Relaxed surfaces of Al5Mn9Cu2 (R-3m)

Miller indices refer to the conventional cell with roughly a = 8.4 Å, c = 10.3 Å. A slab's termination, or an adsorbate's site, needn't be the most stable one. Unless it was free, the lattice is the bulk crystal's, which may come from another functional.

A (01-12) slab (15 Al, 6 Cu and 27 Mn atoms, net moment 29.8 μB), relaxed in r2SCAN with the first 16 atoms held:
48
Lattice="6.0488 0 0 0 8.5513 0 0 0 25.0027" pbc="T T F"
Mn 4.542 0 11.449
Mn 0.002 2.138 11.445
Al 3.027 2.138 11.445
Mn 1.512 4.276 11.441
Cu 4.557 4.276 11.419
Mn 0.002 6.413 11.445
Al 3.027 6.413 11.445
Cu 1.496 0 11.471
Al 0 0 13.584
Mn 3.024 0 13.584
Mn 1.509 2.134 13.584
Mn 4.539 2.134 13.584
Al 0 4.276 13.584
Al 3.024 4.276 13.584
Mn 1.509 6.418 13.584
Mn 4.539 6.418 13.584
Mn 1.499 0 7.106
Al 3.019 2.144 7.113
Mn 4.598 4.276 7.088
Al 3.019 6.407 7.113
Mn 0.007 2.128 7.171
Mn 0.007 6.423 7.171
Cu 4.482 0 7.325
Cu 1.502 4.276 7.334
Al 0.046 0 9.324
Al 2.978 0 9.346
Mn 4.546 2.111 9.278
Mn 1.509 2.177 9.287
Mn 3.094 4.276 9.29
Al 6.014 4.276 9.332
Mn 1.509 6.374 9.287
Mn 4.546 6.44 9.278
Mn 1.506 0 15.665
Cu 4.54 0 15.655
Cu 1.509 4.276 15.66
Mn 4.512 4.276 15.745
Al 3.021 2.123 15.759
Mn 6.047 2.143 15.761
Al 3.021 6.428 15.759
Mn 6.047 6.408 15.761
Al 3.091 0 17.824
Al 5.99 0 17.788
Al 0.102 4.276 17.836
Mn 2.965 4.276 17.813
Mn 1.536 2.076 17.973
Mn 4.549 2.174 17.983
Mn 4.549 6.378 17.983
Mn 1.536 6.475 17.973

A (11-20) slab (15 Al, 6 Cu and 27 Mn atoms, net moment 29.1 μB), relaxed in r2SCAN with the first 16 atoms held:
48
Lattice="6.0488 0 0 -0.0085 8.5573 0 0 0 24.9732" pbc="T T F"
Mn 1.509 0 11.416
Mn 4.539 0 11.416
Mn -0.002 2.139 11.42
Al 3.022 2.139 11.42
Mn 1.505 4.279 11.424
Mn 4.535 4.279 11.424
Mn -0.006 6.418 11.42
Al 3.018 6.418 11.42
Al 0 0 13.558
Al 3.024 0 13.558
Mn 4.537 2.143 13.558
Cu 1.492 2.165 13.558
Al -0.004 4.279 13.558
Mn 3.02 4.279 13.558
Mn 1.503 6.414 13.558
Cu 4.549 6.392 13.558
Mn 1.504 0.054 7.033
Mn 1.493 4.227 7.032
Mn 4.548 4.33 7.032
Mn 4.536 8.504 7.033
Al 3.121 2.143 7.135
Al 2.919 6.415 7.135
Mn 5.974 2.138 7.203
Mn 0.066 6.419 7.203
Al 0 0 9.241
Al -0.004 4.279 9.249
Mn 3.024 0 9.252
Mn 1.494 2.142 9.259
Al 3.02 4.279 9.259
Mn 4.546 6.416 9.259
Cu 4.532 2.124 9.357
Cu 1.508 6.433 9.357
Mn 4.523 0.02 15.739
Mn 0.032 2.131 15.703
Al 2.998 2.156 15.688
Mn 1.497 4.294 15.665
Mn 4.543 4.263 15.665
Al 3.042 6.401 15.688
Mn 6.008 6.426 15.703
Mn 1.517 8.537 15.739
Cu 4.55 2.163 17.729
Cu 1.491 6.394 17.729
Al 3.02 4.279 17.835
Al 0 0 17.899
Mn 3.024 0 17.875
Mn 1.53 2.161 17.903
Al -0.004 4.279 17.856
Mn 4.511 6.396 17.903

A (10-11) slab (10 Al, 4 Cu and 18 Mn atoms, net moment 19.6 μB), relaxed in r2SCAN with the first 16 atoms held:
32
Lattice="6.0488 0 0 0.0043 6.0488 0 0 0 24.8838" pbc="T T F"
Mn 0.002 0.002 10.164
Al 3.027 0.002 10.164
Al 0.004 3.027 10.164
Al 3.029 3.027 10.164
Cu 1.496 1.495 11.695
Mn 4.542 1.51 11.679
Mn 1.514 4.541 11.679
Mn 4.544 4.541 11.679
Al 0 0 13.189
Mn 3.024 0 13.189
Mn 0.002 3.024 13.189
Al 3.027 3.024 13.189
Mn 1.509 1.508 14.698
Mn 4.539 1.508 14.698
Mn 1.512 4.538 14.698
Cu 4.557 4.554 14.683
Mn 6.028 3.053 7.104
Mn 3.057 6.025 7.104
Al 6.011 6.007 7.104
Al 3.074 3.072 7.217
Mn 1.497 1.496 8.589
Mn 4.555 1.488 8.64
Mn 1.492 4.554 8.64
Cu 4.57 4.567 8.654
Al 3.042 3.04 16.222
Al 6.034 3.042 16.214
Al 3.046 6.032 16.214
Mn 6.033 6.029 16.237
Cu 1.518 1.517 17.538
Mn 4.547 1.519 17.794
Mn 1.522 4.546 17.794
Mn 4.548 4.545 17.813

A (11-23) slab (20 Al, 8 Cu and 36 Mn atoms, net moment 40.5 μB), relaxed in r2SCAN with the first 28 atoms held:
64
Lattice="6.0488 0 0 0.0043 13.5217 0 0 0 25.0984" pbc="T T F"
Al 3.022 1.351 10.521
Mn 6.047 1.351 10.521
Mn 3.024 8.112 10.521
Al 6.049 8.112 10.521
Cu 1.492 3.371 11.222
Mn 4.537 3.378 11.201
Mn 1.509 10.136 11.196
Mn 4.539 10.136 11.196
Al 3.022 5.407 11.874
Mn 6.047 5.407 11.874
Al 3.024 12.168 11.874
Al 6.049 12.168 11.874
Mn 1.507 7.436 12.547
Cu 4.553 7.443 12.526
Mn 1.505 0.678 12.552
Mn 4.535 0.678 12.552
Mn 3.02 2.702 13.227
Al 6.045 2.702 13.227
Al 3.022 9.463 13.227
Mn 6.047 9.463 13.227
Mn 1.505 4.726 13.902
Mn 4.535 4.726 13.902
Cu 1.492 11.483 13.928
Mn 4.537 11.49 13.907
Al 3.02 6.758 14.58
Al 6.045 6.758 14.58
Al 3.022 13.519 14.58
Mn 6.047 13.519 14.58
Mn 1.467 11.3 7.104
Mn 4.522 11.39 7.074
Mn 0.074 6.7 7.814
Mn 3.018 13.398 7.845
Al 5.994 13.443 7.784
Al 2.916 6.837 7.854
Mn 1.507 1.992 8.399
Mn 4.493 2.036 8.422
Mn 4.618 8.8 8.427
Cu 1.472 8.82 8.551
Al 0.039 4.033 9.15
Al 2.964 4.072 9.07
Al 3.034 10.791 9.164
Mn 6.036 10.846 9.188
Mn 4.528 6.072 9.772
Mn 1.486 6.072 9.868
Mn 1.516 12.845 9.854
Cu 4.546 12.845 9.888
Cu 4.524 2.083 15.124
Mn 1.499 8.789 15.225
Mn 1.517 2.054 15.264
Mn 4.545 8.795 15.297
Mn 2.967 10.85 15.873
Al 3.019 4.028 16.018
Mn 6.038 4.035 15.958
Al 0.05 10.877 15.95
Cu 1.557 6.121 16.519
Mn 4.575 6.094 16.676
Mn 1.522 12.95 16.689
Mn 4.477 12.744 16.851
Al 5.907 1.382 17.089
Al 3.104 1.422 17.152
Mn 0.088 8.173 17.284
Al 2.958 8.092 17.364
Cu 4.482 10.093 17.678
Mn 1.601 10.333 18.023

A (11-20) slab (15 Al, 6 Cu and 27 Mn atoms, net moment 14.4 μB), relaxed in RPBE with the first 24 atoms held:
48
Lattice="5.9189 0 0 -0.0116 8.3746 0 0 0 24.7522" pbc="T T F"
Al 3.014 2.1 5.733
Al 2.893 6.275 5.733
Mn 1.474 0.03 5.821
Mn 1.446 4.15 5.822
Mn 4.461 4.225 5.822
Mn 4.433 8.345 5.821
Mn 0.002 2.087 5.9
Mn 5.905 6.287 5.9
Al 0 0 7.988
Mn 2.959 0 7.963
Mn 1.46 2.082 7.961
Cu 4.425 2.084 7.986
Al -0.006 4.187 8.003
Al 2.954 4.187 7.987
Cu 1.483 6.29 7.986
Mn 4.447 6.292 7.961
Mn 4.446 0.005 10.073
Mn -0.003 2.094 10.087
Al 2.957 2.094 10.087
Mn 1.467 4.182 10.102
Mn 4.44 4.192 10.102
Mn -0.009 6.281 10.087
Al 2.951 6.281 10.087
Mn 1.462 8.37 10.073
Al 0 0 12.194
Al 2.959 0 12.197
Cu 1.452 2.102 12.201
Mn 4.462 2.101 12.18
Al -0.006 4.187 12.173
Mn 2.954 4.187 12.172
Mn 1.445 6.274 12.18
Cu 4.455 6.273 12.201
Mn 1.469 4.186 14.241
Mn 4.439 4.189 14.241
Mn 4.45 0.012 14.326
Al 2.975 2.106 14.259
Mn 5.904 2.101 14.333
Mn 0.003 6.273 14.333
Al 2.932 6.268 14.259
Mn 1.457 8.363 14.326
Mn 2.959 0 16.344
Mn 1.516 2.09 16.348
Mn 4.392 6.284 16.348
Cu 4.435 2.115 16.426
Al -0.006 4.187 16.399
Cu 1.473 6.26 16.426
Al 0 0 16.472
Al 2.954 4.187 16.476

A (11-20) slab with H added as an adsorbate (30 Al, 12 Cu, 1 H and 54 Mn atoms, net moment 27.7 μB), relaxed in RPBE with the first 48 atoms held:
97
Lattice="5.9072 8.3746 0 -5.9305 8.3746 0 0 0 24.7522" pbc="T T F"
Al 0 0 5.791
Cu -1.482 2.114 5.834
Al -2.965 4.187 5.775
Al 2.954 4.187 5.775
Cu 1.47 6.26 5.834
Al -0.012 8.375 5.791
Cu -1.494 10.489 5.834
Cu 1.459 14.635 5.834
Al -0.006 4.187 5.85
Mn -1.528 6.283 5.912
Mn 4.391 6.283 5.912
Mn -2.971 8.375 5.919
Mn 2.948 8.375 5.919
Mn -4.414 10.466 5.912
Mn 1.504 10.466 5.912
Al -0.017 12.562 5.85
Mn -0.013 2.102 7.932
Mn 0.001 6.272 7.932
Mn -4.464 8.361 7.94
Mn -1.478 8.389 7.94
Mn 1.455 8.361 7.94
Mn 4.44 8.389 7.94
Mn -0.024 10.477 7.932
Mn -0.011 14.647 7.932
Mn -1.482 4.188 8.009
Mn 1.47 4.187 8.009
Al -2.984 6.27 7.997
Al 2.935 6.27 7.997
Al -2.959 10.479 7.997
Al 2.96 10.479 7.997
Mn -1.493 12.562 8.009
Mn 1.459 12.562 8.009
Al 0 0 10.073
Mn -1.469 2.103 10.073
Cu 1.471 2.102 10.073
Mn -2.965 4.187 10.073
Al -0.006 4.187 10.073
Mn 2.954 4.187 10.073
Cu -1.482 6.272 10.073
Mn 1.458 6.272 10.073
Al -2.971 8.375 10.073
Al -0.012 8.375 10.073
Al 2.948 8.375 10.073
Mn -1.481 10.478 10.073
Cu 1.459 10.477 10.073
Al -0.017 12.562 10.073
Cu -1.494 14.647 10.073
Mn 1.446 14.646 10.073
Mn -1.488 4.182 12.142
Mn 1.473 4.197 12.141
Mn -1.495 12.561 12.142
Mn 1.467 12.567 12.139
Mn 0.006 2.094 12.186
Al -2.96 6.29 12.167
Mn -0.019 6.283 12.188
Al 2.962 6.288 12.168
Mn -4.447 8.368 12.189
Mn -1.487 8.39 12.196
Mn 1.46 8.365 12.197
Mn 4.428 8.385 12.19
Al -2.985 10.47 12.169
Mn -0.009 10.471 12.183
Al 2.942 10.46 12.172
Mn -0.027 14.66 12.183
Al 0.003 0.006 14.243
Al -2.967 4.188 14.247
Al -0.004 4.195 14.237
Al 2.954 4.197 14.236
Al -0.018 12.574 14.236
Cu -1.479 2.088 14.292
Mn 1.464 2.093 14.319
Cu -4.435 6.301 14.278
Mn -1.481 6.296 14.314
Cu 1.491 6.302 14.274
Mn 4.442 6.306 14.317
Mn -2.974 8.381 14.319
Al -0.016 8.379 14.285
Mn 2.945 8.394 14.314
Cu -1.51 10.468 14.272
Mn 1.446 10.463 14.306
Mn -0.027 2.12 16.429
Mn 1.46 4.163 16.383
Mn -1.49 4.253 16.406
Mn -0.009 6.285 16.361
Mn 4.437 8.341 16.379
Mn -4.463 8.415 16.382
Mn -0.015 10.471 16.363
Mn 1.457 12.512 16.404
Mn -1.49 12.595 16.392
Mn -0.011 14.628 16.378
Al -3.053 6.294 16.548
Al 2.903 6.283 16.535
Mn -1.49 8.348 16.458
Mn 1.461 8.405 16.453
Al -2.927 10.474 16.532
Al 3.01 10.467 16.536
H -0.009 0.334 17.367

A (11-20) slab with H added as an adsorbate (30 Al, 12 Cu, 1 H and 54 Mn atoms, net moment 28.1 μB), relaxed in RPBE with the first 48 atoms held:
97
Lattice="5.9072 8.3746 0 -5.9305 8.3746 0 0 0 24.7522" pbc="T T F"
Al 0 0 5.791
Cu -1.482 2.114 5.834
Al -2.965 4.187 5.775
Al 2.954 4.187 5.775
Cu 1.47 6.26 5.834
Al -0.012 8.375 5.791
Cu -1.494 10.489 5.834
Cu 1.459 14.635 5.834
Al -0.006 4.187 5.85
Mn -1.528 6.283 5.912
Mn 4.391 6.283 5.912
Mn -2.971 8.375 5.919
Mn 2.948 8.375 5.919
Mn -4.414 10.466 5.912
Mn 1.504 10.466 5.912
Al -0.017 12.562 5.85
Mn -0.013 2.102 7.932
Mn 0.001 6.272 7.932
Mn -4.464 8.361 7.94
Mn -1.478 8.389 7.94
Mn 1.455 8.361 7.94
Mn 4.44 8.389 7.94
Mn -0.024 10.477 7.932
Mn -0.011 14.647 7.932
Mn -1.482 4.188 8.009
Mn 1.47 4.187 8.009
Al -2.984 6.27 7.997
Al 2.935 6.27 7.997
Al -2.959 10.479 7.997
Al 2.96 10.479 7.997
Mn -1.493 12.562 8.009
Mn 1.459 12.562 8.009
Al 0 0 10.073
Mn -1.469 2.103 10.073
Cu 1.471 2.102 10.073
Mn -2.965 4.187 10.073
Al -0.006 4.187 10.073
Mn 2.954 4.187 10.073
Cu -1.482 6.272 10.073
Mn 1.458 6.272 10.073
Al -2.971 8.375 10.073
Al -0.012 8.375 10.073
Al 2.948 8.375 10.073
Mn -1.481 10.478 10.073
Cu 1.459 10.477 10.073
Al -0.017 12.562 10.073
Cu -1.494 14.647 10.073
Mn 1.446 14.646 10.073
Mn -1.493 4.182 12.126
Mn 1.481 4.193 12.126
Mn -1.502 12.557 12.138
Mn 1.467 12.567 12.138
Mn 0.006 2.091 12.188
Al -2.959 6.289 12.17
Mn -0.017 6.284 12.188
Al 2.957 6.287 12.169
Mn -4.458 8.365 12.202
Mn -1.485 8.384 12.202
Mn 1.462 8.363 12.201
Mn 4.434 8.386 12.201
Al -2.983 10.46 12.17
Mn -0.009 10.467 12.182
Al 2.939 10.462 12.169
Mn -0.026 14.657 12.182
Al -2.965 4.189 14.245
Al -0.006 4.187 14.199
Al 2.953 4.186 14.245
Al -0.017 12.562 14.231
Al -0.001 0.005 14.289
Mn 1.461 2.086 14.316
Cu -4.437 6.294 14.275
Mn -1.472 6.289 14.316
Cu 1.48 6.283 14.289
Mn -2.971 8.375 14.313
Al -0.011 8.37 14.289
Mn 2.948 8.375 14.307
Cu -1.505 10.455 14.275
Mn 1.449 10.452 14.305
Cu 4.415 10.467 14.289
Mn -1.484 14.672 14.305
Mn -0.014 2.07 16.402
Mn 1.447 4.149 16.351
Mn -1.459 4.226 16.351
Mn 0.003 6.305 16.402
Mn -4.447 8.392 16.448
Mn -1.495 8.358 16.448
Mn -0.008 10.47 16.363
Mn 1.44 12.529 16.401
Mn -1.475 12.595 16.401
Mn -0.027 14.654 16.363
Al -3.011 6.264 16.534
Al 2.882 6.255 16.542
Mn 4.411 8.331 16.454
Mn 1.485 8.418 16.454
Al -2.931 10.485 16.534
Al 3.014 10.494 16.542
H -0.006 4.187 17.363

A (11-20) slab (30 Al, 12 Cu and 54 Mn atoms, net moment 28.7 μB), relaxed in RPBE with the first 48 atoms held:
96
Lattice="5.9072 8.3746 0 -5.9305 8.3746 0 0 0 24.7522" pbc="T T F"
Al 0 0 5.791
Cu -1.482 2.114 5.834
Al -2.965 4.187 5.775
Al 2.954 4.187 5.775
Cu 1.47 6.26 5.834
Al -0.012 8.375 5.791
Cu -1.494 10.489 5.834
Cu 1.459 14.635 5.834
Al -0.006 4.187 5.85
Mn -1.528 6.283 5.912
Mn 4.391 6.283 5.912
Mn -2.971 8.375 5.919
Mn 2.948 8.375 5.919
Mn -4.414 10.466 5.912
Mn 1.504 10.466 5.912
Al -0.017 12.562 5.85
Mn -0.013 2.102 7.932
Mn 0.001 6.272 7.932
Mn -4.464 8.361 7.94
Mn -1.478 8.389 7.94
Mn 1.455 8.361 7.94
Mn 4.44 8.389 7.94
Mn -0.024 10.477 7.932
Mn -0.011 14.647 7.932
Mn -1.482 4.188 8.009
Mn 1.47 4.187 8.009
Al -2.984 6.27 7.997
Al 2.935 6.27 7.997
Al -2.959 10.479 7.997
Al 2.96 10.479 7.997
Mn -1.493 12.562 8.009
Mn 1.459 12.562 8.009
Al 0 0 10.073
Mn -1.469 2.103 10.073
Cu 1.471 2.102 10.073
Mn -2.965 4.187 10.073
Al -0.006 4.187 10.073
Mn 2.954 4.187 10.073
Cu -1.482 6.272 10.073
Mn 1.458 6.272 10.073
Al -2.971 8.375 10.073
Al -0.012 8.375 10.073
Al 2.948 8.375 10.073
Mn -1.481 10.478 10.073
Cu 1.459 10.477 10.073
Al -0.017 12.562 10.073
Cu -1.494 14.647 10.073
Mn 1.446 14.646 10.073
Mn -1.49 4.184 12.139
Mn 1.475 4.196 12.138
Mn -1.499 12.559 12.137
Mn 1.467 12.57 12.139
Mn 0.004 2.094 12.182
Al -2.958 6.291 12.164
Mn -0.018 6.285 12.184
Al 2.961 6.289 12.162
Mn -4.455 8.368 12.198
Mn -1.486 8.389 12.198
Mn 1.461 8.366 12.197
Mn 4.432 8.386 12.198
Al -2.984 10.466 12.162
Mn -0.007 10.47 12.183
Al 2.935 10.463 12.164
Mn -0.027 14.661 12.181
Al -2.965 4.192 14.246
Al -0.007 4.193 14.23
Al 2.954 4.193 14.242
Al -0.018 12.567 14.229
Al 0 0.004 14.28
Mn 1.465 2.087 14.306
Cu -4.433 6.294 14.267
Mn -1.477 6.298 14.309
Cu 1.486 6.296 14.268
Mn 4.442 6.298 14.305
Mn -2.971 8.378 14.31
Al -0.013 8.38 14.282
Mn 2.945 8.382 14.309
Cu -1.511 10.464 14.267
Mn 1.453 10.462 14.307
Cu 4.41 10.463 14.268
Mn -0.003 2.1 16.352
Mn -1.468 4.236 16.396
Mn 1.458 4.152 16.391
Mn -0.007 6.285 16.355
Mn -1.488 8.344 16.449
Mn 4.429 8.346 16.445
Mn -4.455 8.412 16.447
Mn 1.464 8.413 16.447
Mn -0.016 10.474 16.354
Mn 1.443 12.523 16.393
Mn -1.482 12.606 16.391
Mn -0.023 14.659 16.352
Al -3.035 6.276 16.539
Al 2.887 6.278 16.537
Al -2.91 10.48 16.538
Al 3.01 10.483 16.539

A (11-20) slab with N added as an adsorbate (30 Al, 12 Cu, 54 Mn and 1 N atoms, net moment 31.1 μB), relaxed in RPBE with the first 48 atoms held:
97
Lattice="5.9072 8.3746 0 -5.9305 8.3746 0 0 0 24.7522" pbc="T T F"
Al 0 0 5.791
Cu -1.482 2.114 5.834
Al -2.965 4.187 5.775
Al 2.954 4.187 5.775
Cu 1.47 6.26 5.834
Al -0.012 8.375 5.791
Cu -1.494 10.489 5.834
Cu 1.459 14.635 5.834
Al -0.006 4.187 5.85
Mn -1.528 6.283 5.912
Mn 4.391 6.283 5.912
Mn -2.971 8.375 5.919
Mn 2.948 8.375 5.919
Mn -4.414 10.466 5.912
Mn 1.504 10.466 5.912
Al -0.017 12.562 5.85
Mn -0.013 2.102 7.932
Mn 0.001 6.272 7.932
Mn -4.464 8.361 7.94
Mn -1.478 8.389 7.94
Mn 1.455 8.361 7.94
Mn 4.44 8.389 7.94
Mn -0.024 10.477 7.932
Mn -0.011 14.647 7.932
Mn -1.482 4.188 8.009
Mn 1.47 4.187 8.009
Al -2.984 6.27 7.997
Al 2.935 6.27 7.997
Al -2.959 10.479 7.997
Al 2.96 10.479 7.997
Mn -1.493 12.562 8.009
Mn 1.459 12.562 8.009
Al 0 0 10.073
Mn -1.469 2.103 10.073
Cu 1.471 2.102 10.073
Mn -2.965 4.187 10.073
Al -0.006 4.187 10.073
Mn 2.954 4.187 10.073
Cu -1.482 6.272 10.073
Mn 1.458 6.272 10.073
Al -2.971 8.375 10.073
Al -0.012 8.375 10.073
Al 2.948 8.375 10.073
Mn -1.481 10.478 10.073
Cu 1.459 10.477 10.073
Al -0.017 12.562 10.073
Cu -1.494 14.647 10.073
Mn 1.446 14.646 10.073
Mn 0.012 1.999 12.179
Mn -1.477 4.069 12.18
Mn 1.476 4.089 12.154
Al -2.956 6.168 12.158
Mn -0.004 6.183 12.173
Al 2.966 6.171 12.17
Mn -4.485 8.221 12.205
Mn 1.463 8.245 12.197
Mn 4.469 8.245 12.206
Mn -1.493 8.281 12.19
Al -3.021 10.336 12.179
Al 2.978 10.319 12.198
Mn -0.001 10.353 12.182
Mn -1.52 12.418 12.187
Mn 1.505 12.415 12.181
Mn -0.013 14.482 12.207
Al 0.007 3.931 14.298
Mn -1.471 6.028 14.259
Cu 1.489 6.053 14.27
Mn -2.962 8.126 14.303
Al -0.015 8.125 14.28
Mn 2.982 8.124 14.301
Mn -4.526 10.139 14.337
Cu -1.51 10.216 14.256
Mn 1.466 10.173 14.311
Cu 4.497 10.166 14.308
Al -3.043 12.283 14.343
Al -0.001 12.28 14.288
Mn -1.509 14.349 14.325
Cu 1.539 14.36 14.31
Al -0.011 16.404 14.325
Al 3.006 12.256 14.364
Mn -0.031 5.972 16.337
Mn 0.055 1.541 16.43
Mn -1.485 8 16.447
Mn 1.469 8.045 16.439
Mn -0.02 10.113 16.358
Mn -0.004 14.282 16.376
Mn 1.376 3.78 16.547
Mn 4.43 7.945 16.466
Mn -4.394 7.983 16.484
Al -2.922 10.123 16.491
Al 3.011 10.1 16.469
Mn -1.475 12.246 16.469
Mn 1.441 12.16 16.483
Mn -1.344 3.788 16.645
Al -2.936 5.863 16.566
Al 2.855 5.891 16.567
N 0.047 2.966 17.522

A (11-20) slab (30 Al, 12 Cu and 54 Mn atoms, net moment 30.9 μB), relaxed in RPBE with the first 48 atoms held:
96
Lattice="5.9072 8.3746 0 -5.9305 8.3746 0 0 0 24.7522" pbc="T T F"
Al 0 0 5.791
Cu -1.482 2.114 5.834
Al -2.965 4.187 5.775
Al 2.954 4.187 5.775
Cu 1.47 6.26 5.834
Al -0.012 8.375 5.791
Cu -1.494 10.489 5.834
Cu 1.459 14.635 5.834
Al -0.006 4.187 5.85
Mn -1.528 6.283 5.912
Mn 4.391 6.283 5.912
Mn -2.971 8.375 5.919
Mn 2.948 8.375 5.919
Mn -4.414 10.466 5.912
Mn 1.504 10.466 5.912
Al -0.017 12.562 5.85
Mn -0.013 2.102 7.932
Mn 0.001 6.272 7.932
Mn -4.464 8.361 7.94
Mn -1.478 8.389 7.94
Mn 1.455 8.361 7.94
Mn 4.44 8.389 7.94
Mn -0.024 10.477 7.932
Mn -0.011 14.647 7.932
Mn -1.482 4.188 8.009
Mn 1.47 4.187 8.009
Al -2.984 6.27 7.997
Al 2.935 6.27 7.997
Al -2.959 10.479 7.997
Al 2.96 10.479 7.997
Mn -1.493 12.562 8.009
Mn 1.459 12.562 8.009
Al 0 0 10.073
Mn -1.469 2.103 10.073
Cu 1.471 2.102 10.073
Mn -2.965 4.187 10.073
Al -0.006 4.187 10.073
Mn 2.954 4.187 10.073
Cu -1.482 6.272 10.073
Mn 1.458 6.272 10.073
Al -2.971 8.375 10.073
Al -0.012 8.375 10.073
Al 2.948 8.375 10.073
Mn -1.481 10.478 10.073
Cu 1.459 10.477 10.073
Al -0.017 12.562 10.073
Cu -1.494 14.647 10.073
Mn 1.446 14.646 10.073
Mn 0.013 1.978 12.194
Mn -1.483 4.065 12.164
Mn 1.485 4.076 12.151
Al -2.954 6.172 12.177
Mn -0.009 6.161 12.194
Al 2.965 6.172 12.175
Mn -4.457 8.243 12.207
Mn 1.458 8.242 12.207
Mn -1.482 8.271 12.206
Mn 4.438 8.269 12.206
Al -2.979 10.344 12.18
Al 2.937 10.341 12.179
Mn -0.001 10.355 12.193
Mn -1.494 12.441 12.164
Mn 1.474 12.449 12.152
Mn -0.016 14.535 12.19
Al 0.006 3.932 14.271
Mn -1.466 6.03 14.317
Cu 1.496 6.047 14.294
Mn -2.95 8.133 14.332
Al -0.004 8.126 14.302
Mn 2.968 8.137 14.328
Mn -4.455 10.198 14.335
Cu -1.501 10.216 14.296
Mn 1.457 10.196 14.332
Cu 4.419 10.217 14.29
Al -2.973 12.321 14.294
Al -0.01 12.308 14.274
Al 2.942 12.316 14.296
Mn -1.474 14.411 14.309
Cu 1.48 14.421 14.296
Al -0.013 16.505 14.301
Mn 0.006 1.8 16.388
Mn -0.004 5.992 16.378
Mn 0.001 10.171 16.386
Mn -0.025 14.368 16.379
Mn -1.45 3.926 16.465
Mn 1.449 3.864 16.451
Mn -4.444 8.103 16.471
Mn -1.477 8.058 16.462
Mn 1.479 8.106 16.467
Mn 4.443 8.058 16.465
Mn 1.439 12.238 16.453
Mn -1.466 12.299 16.472
Al -3.011 5.98 16.566
Al 2.909 5.981 16.564
Al -2.916 10.182 16.565
Al 3.005 10.186 16.562
